Relaxed point defects in LaNi2ZnAl4 (Immm)

Each is one defect in a periodic cell, named by the atoms that it adds and removes. Nearby atoms may have rearranged, and its site needn't be the most stable one. Unless it was free, the lattice is the bulk crystal's, which may come from another functional.

One Ni vacancy (Al32La8Ni15Zn8), relaxed in r2SCAN:
63
Lattice="-7.945 7.0326 0 0 -7.0326 -9.6537 -15.89 -14.0653 -19.3074" pbc="T T T"
La -13.904 -17.561 -24.132
Zn -17.819 -14.065 -24.131
Al -15.886 -15.384 -22.573
Al -11.922 -15.384 -22.573
Al -19.866 -12.743 -22.62
Al -15.886 -12.746 -22.573
Ni -17.885 -14.065 -21.816
Ni -13.904 -14.065 -21.82
Ni -19.865 -10.55 -21.623
Ni -15.888 -10.548 -21.623
Al -17.876 -11.869 -20.856
Al -17.877 -9.228 -20.856
Al -13.904 -11.878 -20.837
Al -21.849 -9.22 -20.837
La -11.891 -14.065 -19.316
Zn -19.853 -10.553 -19.306
Zn -15.9 -10.545 -19.306
Al -13.904 -9.229 -17.774
Al -13.904 -11.883 -17.719
Al -9.923 -11.863 -17.75
Al -17.868 -9.235 -17.75
Ni -15.87 -10.584 -16.983
Ni -11.937 -10.584 -16.983
Ni -17.899 -7.033 -16.802
Ni -13.904 -7.033 -16.815
Al -15.892 -8.359 -16.051
Al -11.916 -8.359 -16.051
Al -15.892 -5.707 -16.051
Al -19.822 -5.706 -15.965
Zn -13.904 -7.033 -14.49
Zn -9.989 -7.033 -14.477
La -17.876 -3.516 -14.46
La -13.904 -3.537 -14.478
Al -7.941 -8.355 -12.966
Al -3.977 -8.355 -12.966
Al -7.941 -5.71 -12.966
Al -11.922 -5.713 -12.919
Ni -5.959 -7.033 -12.257
Ni -9.923 -7.033 -12.162
Ni -11.92 -3.515 -11.969
Ni -7.943 -3.518 -11.969
Al -9.932 -4.837 -11.202
Al -5.959 -4.844 -11.235
Al -13.904 -2.189 -11.235
Al -9.931 -2.196 -11.202
La -7.94 -7.033 -9.682
La -3.977 -7.033 -9.682
La -0.026 -7.033 -9.662
Zn -11.908 -3.512 -9.652
Zn -7.955 -3.521 -9.652
Al -5.959 -4.836 -8.121
Al -1.994 -4.831 -8.096
Al -9.939 -2.202 -8.096
Al -5.959 -2.182 -8.065
Ni -7.925 -3.481 -7.329
Ni -3.992 -3.481 -7.329
Ni -9.909 0 -7.148
Al -11.916 1.326 -6.398
Al -7.985 -1.327 -6.311
Al -3.932 -1.327 -6.311
Al -7.985 1.327 -6.311
Zn -5.959 0 -5.039
La -9.931 3.516 -4.806

One interstitial H atom (Al16HLa4Ni8Zn4), relaxed in r2SCAN with the lattice free:
33
Lattice="-7.9816 0 0 3.9908 7.0335 0.0008 -7.9816 -7.0345 -9.6616" pbc="T T T"
Zn -12.007 -3.523 -9.659
Zn -7.987 -3.523 -9.659
La -11.956 -0.013 -9.628
La -8.038 -0.013 -9.628
Al -13.988 -4.856 -8.095
Al -9.997 -4.855 -8.115
Al -9.997 -2.217 -8.096
Al -6.006 -2.223 -8.068
Ni -11.991 -3.537 -7.34
Ni -8.003 -3.537 -7.34
Ni -6.006 -0.018 -7.158
Ni -9.997 -0.019 -7.129
Al -8.004 -1.341 -6.372
Al -4.008 -1.341 -6.372
Al -8.002 1.303 -6.378
Al -4.01 1.303 -6.378
Zn -6.006 -0.01 -4.84
Zn -2.015 -0.023 -4.82
La -6.006 3.492 -4.841
La -2.015 3.495 -4.832
Al -7.974 -1.347 -3.312
Al -4.038 -1.347 -3.312
Al -7.992 1.304 -3.275
Al -4.02 1.304 -3.275
Ni -6.006 -0.027 -2.52
Ni -2.015 -0.02 -2.512
Ni -4.012 3.503 -2.317
Ni -0.019 3.503 -2.317
Al -2.015 2.207 -1.561
Al 1.975 4.736 -1.647
Al -6.006 2.144 -1.544
Al -2.015 4.83 -1.546
H -2.015 -0.583 -1.069

One interstitial Cl atom (Al32ClLa8Ni16Zn8), relaxed in r2SCAN with the lattice free:
65
Lattice="-8.011 7.0513 0 0 -7.0513 9.7908 16.022 -14.1026 19.5817" pbc="T T T"
Al -5.998 4.826 1.562
Ni -3.993 3.503 2.316
Ni -1.978 -0.005 2.559
Al 0.003 -1.353 3.283
Al -3.99 1.313 3.324
La -5.998 3.456 4.779
Zn -1.992 -0.023 4.89
Al -0.053 -1.325 6.405
Al -4.007 1.299 6.454
Ni -2.006 -0.005 7.221
Ni -0.007 -3.553 7.412
Ni 4.034 -3.553 7.412
Al 2.013 -2.304 7.647
Al 2.013 -4.854 8.203
Al -1.966 -2.2 8.207
Zn -0.148 -3.697 9.786
Zn 4.174 -3.697 9.786
Zn -3.956 -3.504 9.786
La -3.994 -0.015 9.786
Al 2.013 -4.854 11.369
Al -1.966 -2.2 11.364
Al -1.985 -4.841 11.459
Al 2.013 -2.304 11.924
Ni -0.007 -3.553 12.159
Ni 4.034 -3.553 12.159
Ni 2.013 -7.065 12.278
Ni 6.005 -7.057 12.35
Al 4.023 -8.404 13.074
Al 0.023 -5.752 13.117
Al 4.004 -5.752 13.117
Al 7.958 -8.376 13.167
Zn 2.013 -7.093 14.586
Zn 6.019 -7.074 14.681
La -1.992 -3.565 14.681
La 10.024 -10.646 14.793
Al 4.08 -8.376 16.195
Al 0.005 -5.739 16.247
Al 4.021 -5.739 16.247
Al 8.014 -8.404 16.288
Ni 2.013 -7.008 16.866
Ni 6.033 -7.057 17.012
Ni 8.02 -10.599 17.256
Ni 12.029 -10.599 17.256
Al 6.012 -11.892 17.903
Al 10.024 -11.924 17.994
Al 5.993 -9.252 17.998
Al 10.024 -9.276 18.009
La 7.903 -13.902 19.576
La 12.146 -13.902 19.576
Zn 7.982 -10.555 19.576
Cl 2.013 -8.622 19.576
La 8.021 -7.066 19.576
Al 6.012 -11.892 21.25
Al 10.024 -11.924 21.159
Al 5.993 -9.252 21.155
Ni 8.02 -10.599 21.897
Ni 10.024 -14.06 22.287
Al 8.016 -12.79 22.906
Al 12.091 -15.428 22.958
La 6.019 -10.616 24.472
Zn 10.024 -14.144 24.567
Al 8.034 -12.803 26.035
Al 12.034 -15.455 26.079
Ni 10.024 -14.116 26.875
Al 14.037 -18.943 27.694

One interstitial He atom (Al32HeLa8Ni16Zn8), relaxed in r2SCAN with the lattice free:
65
Lattice="-7.9735 7.0292 0 0 -7.0292 9.7025 15.947 -14.0584 19.4051" pbc="T T T"
Al -5.979 4.83 1.562
Ni -3.989 3.51 2.332
Ni -2.004 -0.002 2.532
Al -0.005 -1.316 3.235
Al -3.979 1.311 3.293
La 2.125 -3.519 4.86
Zn -1.986 -0.031 4.86
Al -3.979 1.311 6.426
Al -0.005 -1.315 6.485
Ni -2.004 -0.002 7.187
Ni 3.985 -3.519 7.388
Ni -0.005 -3.519 7.458
Al 1.994 -4.839 8.157
Al -2.004 -2.199 8.157
Al 1.994 -2.199 8.157
La 3.982 -7.034 9.711
La 7.969 -7.034 9.711
Zn -0.005 -3.519 9.748
Zn 3.982 -3.519 9.711
Al -1.998 -4.84 11.273
Al 1.988 -4.84 11.273
Al -1.998 -2.198 11.273
Al 1.988 -2.198 11.273
Ni 3.979 -3.519 12.034
Ni -0.005 -3.519 12.058
Ni 1.994 -7.031 12.235
Ni 5.97 -7.036 12.235
Al 7.969 -8.351 13.008
Al 3.994 -8.349 12.996
Al -0.005 -5.717 13.008
Al 3.97 -5.718 12.996
La 5.99 -10.548 14.562
La 9.947 -10.548 14.562
Zn 1.976 -7.061 14.562
Zn 5.988 -7.007 14.562
Al 7.969 -8.351 16.117
Al 3.994 -8.349 16.129
Al -0.005 -5.717 16.117
Al 3.969 -5.718 16.129
Ni 1.994 -7.031 16.889
Ni 5.97 -7.037 16.889
Ni 7.969 -10.548 17.067
Ni 11.952 -10.548 17.091
Al 5.976 -11.869 17.852
Al 9.961 -11.869 17.852
Al 5.976 -9.228 17.852
Al 9.961 -9.228 17.852
La 11.955 -14.063 19.413
La 15.942 -14.063 19.414
Zn 7.969 -10.548 19.377
Zn 11.955 -10.548 19.414
Al 5.969 -11.868 20.967
Al 9.968 -11.868 20.967
Al 5.969 -9.228 20.967
Ni 7.969 -10.548 21.666
Ni 9.968 -14.066 21.937
Al 7.969 -12.752 22.64
Al 11.943 -15.379 22.698
La 13.812 -17.578 24.265
He 15.942 -17.578 24.264
Zn 9.95 -14.036 24.265
Al 11.943 -15.379 25.831
Al 7.969 -12.752 25.89
Ni 9.968 -14.066 26.592
Al 13.943 -18.897 27.562

One interstitial C atom (Al32CLa8Ni16Zn8), relaxed in r2SCAN with the lattice free:
65
Lattice="-7.9384 7.0697 -0.0247 0 -7.0362 -9.6528 -15.8769 14.0724 19.3056" pbc="T T T"
Al -1.97 -4.811 -8.084
Ni -3.945 -3.489 -7.33
Ni -5.954 0.038 -7.173
Al -3.947 -1.275 -6.407
Al -7.923 1.366 -6.4
Zn -5.928 0.039 -4.848
La -9.909 3.55 -4.839
Al -7.903 1.348 -3.288
Al -3.953 -1.339 -3.223
Ni -5.89 0.018 -2.515
Ni -1.97 -0.067 -2.447
Ni -7.905 3.529 -2.324
Al -9.909 2.21 -1.561
Al -5.926 2.226 -1.535
Al -9.909 4.827 -1.506
La -7.916 0.022 -0.009
Zn -11.884 3.532 -0.002
Zn -7.934 3.532 -0.002
La -11.88 7.067 -0.002
La -7.937 7.067 -0.002
Al -9.909 2.219 1.545
Al -5.919 2.218 1.54
Al -5.937 4.868 1.54
Al -9.909 4.857 1.558
Ni -11.908 3.542 2.319
Ni -7.909 3.542 2.319
Ni -13.863 7.074 2.479
Ni -9.909 7.088 2.48
Al -15.84 8.397 3.197
Al -11.885 5.753 3.265
Al -7.933 5.753 3.265
Al -11.894 8.403 3.253
La -5.929 3.562 4.809
Zn -13.89 7.076 4.805
Zn -9.909 7.08 4.807
La -17.847 10.587 4.819
Al -15.812 8.446 6.331
Al -11.906 5.755 6.367
Al -7.911 5.755 6.367
Al -11.915 8.384 6.365
Ni -13.928 7.054 7.138
Ni -9.909 7.074 7.124
Ni -11.912 10.565 7.329
Ni -19.865 10.652 7.341
Ni -15.829 10.652 7.341
Al -17.847 9.336 8.125
Al -13.891 9.262 8.118
Al -13.867 11.921 8.101
Al -17.847 11.971 8.095
La -11.902 7.059 9.644
Zn -19.827 10.582 9.653
Zn -15.868 10.582 9.653
Al -13.898 9.254 11.192
Al -17.847 11.915 11.173
Al -13.88 11.904 11.193
Ni -15.873 10.583 11.975
Ni -17.847 14.127 12.136
Al -19.854 15.433 12.849
Al -15.87 12.797 12.899
Zn -17.847 13.954 14.447
La -13.888 10.599 14.462
C -17.847 15.567 15.849
Al -19.882 15.482 15.983
Al -15.864 12.733 16.082
Al -21.827 18.957 17.754

One interstitial B atom (Al32BLa8Ni16Zn8), relaxed in r2SCAN with the lattice free:
65
Lattice="-8.0499 6.9893 0 0 -6.9893 9.6775 16.0999 -13.9786 19.3549" pbc="T T T"
Al -6.095 4.814 1.575
Ni -4.083 3.493 2.321
Ni -2.025 0.037 2.523
Al -0.032 -1.297 3.292
Al -4.055 1.319 3.289
La -6.063 3.493 4.798
Zn -1.989 -0.002 4.851
Al -3.97 1.295 6.347
Al -0.047 -1.356 6.461
Ni -2.025 -0.041 7.178
Ni -0.076 -3.497 7.686
Al 2.117 -4.825 7.886
Al 2.117 -2.168 7.886
Al -2.124 -2.194 8.181
La 3.975 -6.949 9.689
La -0.008 -6.826 9.689
B -0.953 -3.497 9.689
Zn 1.132 -3.497 9.689
Zn 3.995 -3.497 9.689
La -0.008 -0.168 9.689
Al -2.124 -4.8 11.198
Al -2.124 -2.194 11.198
Al 2.117 -4.825 11.493
Al 2.117 -2.168 11.493
Ni -0.076 -3.497 11.693
Ni 1.996 -7.013 12.24
Ni 6.025 -7.03 12.2
Al 8.002 -8.345 12.918
Al -0.047 -5.638 12.918
Al 3.994 -8.312 12.966
Al 4.08 -5.695 13.032
Zn 1.959 -6.991 14.528
Zn 6.06 -6.991 14.528
La -2.023 -3.497 14.47
La 10.037 -10.486 14.581
Al 4.08 -8.288 16.024
Al 8.018 -8.287 16.086
Al -0.032 -5.696 16.086
Al 3.994 -5.671 16.09
Ni 1.996 -6.969 16.816
Ni 6.025 -6.952 16.856
Ni 4.092 -10.486 16.999
Ni 8.012 -10.486 17.041
Ni 12.017 -10.486 17.058
Al 6.037 -11.819 17.803
Al 10.005 -11.807 17.803
Al 6.037 -9.153 17.803
Al 10.005 -9.165 17.803
Zn 8.015 -10.486 19.367
Zn 11.919 -10.486 19.367
La 3.975 -7.034 19.367
Al 6.037 -11.819 20.93
Al 10.005 -11.807 20.93
Al 6.037 -9.153 20.93
Ni 4.092 -10.486 21.734
Ni 8.012 -10.486 21.693
Ni 10.046 -13.958 21.918
Al 8.018 -12.685 22.647
Al 12.13 -15.277 22.709
Zn 10.009 -13.981 24.205
La 14.077 -17.475 24.263
Al 12.044 -15.301 25.767
Al 8.002 -12.627 25.816
Ni 10.046 -14.003 26.493
Al 13.976 -18.778 27.536

One interstitial F atom (Al32FLa8Ni16Zn8), relaxed in r2SCAN with the lattice free:
65
Lattice="-7.9694 7.0303 0 0 -7.0303 9.7198 15.9387 -14.0605 19.4397" pbc="T T T"
Al -5.975 4.818 1.546
Ni -3.985 3.505 2.318
Ni -1.988 -0.014 2.531
Al 0.004 -1.33 3.271
Al -3.982 1.317 3.312
La -5.975 3.476 4.81
Zn -1.99 -0.006 4.855
Al -0.019 -1.319 6.396
Al -3.984 1.318 6.426
Ni -1.993 -0.014 7.179
Ni 0.005 -3.513 7.396
Al 1.994 -2.225 7.883
Al 1.994 -4.837 8.172
Al -1.981 -2.204 8.159
Zn -0.134 -3.677 9.715
Zn 4.122 -3.677 9.715
La -3.973 -0.025 9.715
Al -2.011 -4.849 11.319
Al 1.994 -4.837 11.257
Al -1.981 -2.204 11.27
Al 1.994 -2.225 11.546
Ni 0.005 -3.513 12.034
Ni 1.994 -7.032 12.203
Ni 5.976 -7.045 12.251
Al 3.984 -8.361 12.99
Al 7.95 -8.349 13.033
Al 0.003 -5.713 13.003
Al 3.985 -5.713 13.003
Zn 1.994 -7.049 14.514
Zn 5.979 -7.036 14.575
La 1.994 -3.554 14.619
La -1.99 -3.52 14.575
Al 4.008 -8.349 16.116
Al 0.001 -5.713 16.118
Al 3.987 -5.713 16.118
Al 7.973 -8.361 16.159
Ni 1.994 -7.001 16.808
Ni 5.981 -7.045 16.898
Ni 7.974 -10.556 17.111
Ni 11.954 -10.556 17.111
Ni 3.984 -10.543 17.115
Al 5.999 -11.88 17.83
Al 9.964 -11.888 17.865
Al 5.97 -9.234 17.879
Al 9.964 -9.243 17.883
La 7.961 -14.038 19.435
La 11.966 -14.038 19.435
Zn 7.964 -10.574 19.435
Zn 11.963 -10.574 19.435
F 1.994 -8.707 19.435
La 7.961 -7.056 19.435
Al 5.999 -11.88 21.039
Al 9.964 -11.888 21.004
Al 5.97 -9.234 20.99
Ni 7.974 -10.556 21.758
Ni 3.984 -10.543 21.754
Ni 9.964 -14.031 22.061
Al 11.977 -15.38 22.753
Al 7.97 -12.744 22.751
La 5.979 -10.55 24.294
Zn 9.964 -14.08 24.356
Al 11.954 -15.391 25.879
Al 7.972 -12.743 25.866
Ni 9.964 -14.062 26.666
Al 13.928 -18.91 27.55
